Relaxed surfaces of PtAsP (P213)

Miller indices refer to the conventional cell with roughly a = 5.9 Å. A slab's termination, or an adsorbate's site, needn't be the most stable one. Unless it was free, the lattice is the bulk crystal's, which may come from another functional.

A (100) slab (8 As, 8 P and 8 Pt atoms), relaxed in r2SCAN:
24
Lattice="5.8663 0 0 0 5.8663 0 0 0 24.3567" pbc="T T F"
As 3.582 3.676 7.109
P 0.631 2.195 7.243
Pt 4.412 1.453 7.884
Pt 1.369 4.293 7.989
As 2.084 0.789 8.365
P 4.996 5.049 8.362
P 2.232 3.736 10.046
As 5.16 2.145 10.072
Pt 4.42 4.467 10.653
Pt 1.61 1.505 10.76
P 3.818 0.801 11.356
As 0.884 5.062 11.355
P 0.885 2.132 13.001
As 3.817 3.738 13.001
Pt 4.543 1.428 13.597
Pt 1.487 4.332 13.704
As 2.227 0.788 14.285
P 5.165 5.063 14.311
As 5.018 2.145 15.992
P 2.062 3.75 15.995
Pt 4.302 4.506 16.368
Pt 1.478 1.48 16.473
P 3.564 0.738 17.114
As 0.649 5.123 17.248

A (110) slab (12 As, 12 P and 12 Pt atoms), relaxed in r2SCAN:
36
Lattice="5.8663 0 0 0 8.2962 0 0 0 26.4814" pbc="T T F"
As 3.689 0.839 7.129
As 5.12 5.005 7.882
Pt 1.511 0.087 8.222
P 3.663 3.106 8.161
Pt 1.506 4.132 8.339
P 5.068 0.055 8.905
P 2.173 6.273 9.027
Pt 4.337 6.283 10.019
P 0.744 2.992 10.135
As 2.135 1.187 10.24
Pt 4.446 2.074 10.159
As 0.809 6.237 10.964
As 3.733 4.184 11.251
Pt 1.416 4.095 12.173
P 3.739 7.343 12.168
As 5.067 0.916 12.253
Pt 1.512 8.276 12.297
P 5.067 4.158 13.129
P 2.134 2.064 13.352
As 2.134 5.306 14.229
Pt 4.445 6.242 14.185
Pt 4.349 2.127 14.308
P 0.806 7.175 14.314
As 0.8 2.039 15.23
As 3.743 8.282 15.517
As 5.069 5.035 16.241
P 3.677 3.23 16.347
Pt 1.512 4.148 16.322
Pt 1.404 8.235 16.463
P 5.106 8.245 17.455
P 2.135 6.167 17.576
Pt 4.439 2.09 18.143
P 0.73 3.116 18.32
Pt 4.444 6.135 18.26
As 2.187 1.217 18.599
As 0.756 5.383 19.353

A (201) slab (16 As, 16 P and 16 Pt atoms), relaxed in r2SCAN:
48
Lattice="5.8663 0 0 0 13.1174 0 0 0 26.5081" pbc="T T F"
As 3.679 2.925 7.333
Pt 1.518 2.114 8.234
P 5.131 2.211 8.889
As 5.117 12.001 8.952
P 0.641 5.616 9.05
Pt 4.437 4.556 9.325
P 2.203 0.406 9.627
Pt 1.544 11.308 9.572
As 2.082 3.957 9.652
As 3.623 6.898 9.682
P 3.685 10.373 9.69
Pt 4.367 0.728 10.589
Pt 1.392 7.038 10.756
As 0.85 0.945 11.461
P 5.021 7.503 11.454
P 0.792 10.66 11.626
As 5.087 4.2 11.676
Pt 4.445 9.776 11.876
Pt 1.545 3.308 12.038
P 3.76 2.4 12.224
As 2.134 8.909 12.219
As 3.745 12.141 12.335
P 2.171 5.607 12.426
Pt 1.433 12.37 13.242
Pt 4.366 5.994 13.266
P 5.104 12.758 14.083
As 0.812 6.223 14.173
P 0.827 2.847 14.284
As 5.067 9.456 14.289
Pt 4.478 1.939 14.47
Pt 1.511 8.588 14.632
As 2.154 1.047 14.832
P 3.725 7.704 14.882
As 3.783 4.302 15.047
P 2.088 10.861 15.054
Pt 4.325 11.326 15.753
Pt 1.434 4.519 15.919
P 0.752 7.991 16.818
As 0.69 11.466 16.826
As 5.015 1.29 16.856
P 5.136 4.841 16.881
Pt 4.477 7.057 16.936
Pt 1.504 0.691 17.184
P 3.574 12.748 17.458
P 2.198 3.036 17.619
As 2.184 6.363 17.556
Pt 4.451 3.133 18.274
As 0.746 2.322 19.175

A (210) slab (16 As, 16 P and 16 Pt atoms), relaxed in r2SCAN with the first 20 atoms held:
48
Lattice="5.8663 0 0 0 13.1174 0 0 0 25.9068" pbc="T T F"
As 0.798 0.357 10.926
As 2.135 3.694 11.042
Pt 4.453 4.615 11.269
Pt 1.413 11.078 11.317
P 0.805 5.479 11.637
P 2.128 8.822 11.765
P 5.061 10.854 12.229
P 3.738 1.08 12.357
Pt 1.52 1.944 12.725
Pt 4.346 8.598 12.677
As 5.068 2.865 12.952
As 3.731 6.202 13.067
As 0.798 8.227 13.55
As 2.135 11.564 13.666
Pt 1.413 5.831 13.941
Pt 4.453 12.485 13.893
P 0.805 0.232 14.26
P 2.128 3.575 14.389
P 5.061 5.607 14.852
P 3.738 8.951 14.98
P 3.633 11.616 7.345
As 5.059 0.287 7.647
Pt 1.482 12.419 7.772
As 3.646 4.306 8.021
As 2.178 8.809 8.384
Pt 1.471 3.273 8.821
Pt 4.396 9.917 8.766
P 0.808 10.602 8.996
P 2.146 1.037 9.097
P 5.057 3.078 9.499
P 3.647 6.155 9.722
Pt 4.342 0.807 10.025
Pt 1.556 7.199 10.166
As 5.072 8.003 10.16
As 3.73 11.524 10.458
Pt 4.4 3.326 15.217
Pt 1.556 9.82 15.27
As 5.111 10.697 15.443
As 3.742 0.924 15.833
As 0.782 2.862 16.228
Pt 4.477 7.295 16.325
As 2.226 6.307 16.402
Pt 1.353 0.421 16.497
P 0.764 8.171 16.813
P 2.153 11.313 17.127
P 5.128 0.062 17.529
Pt 4.459 10.98 17.706
As 0.806 9.937 18.518
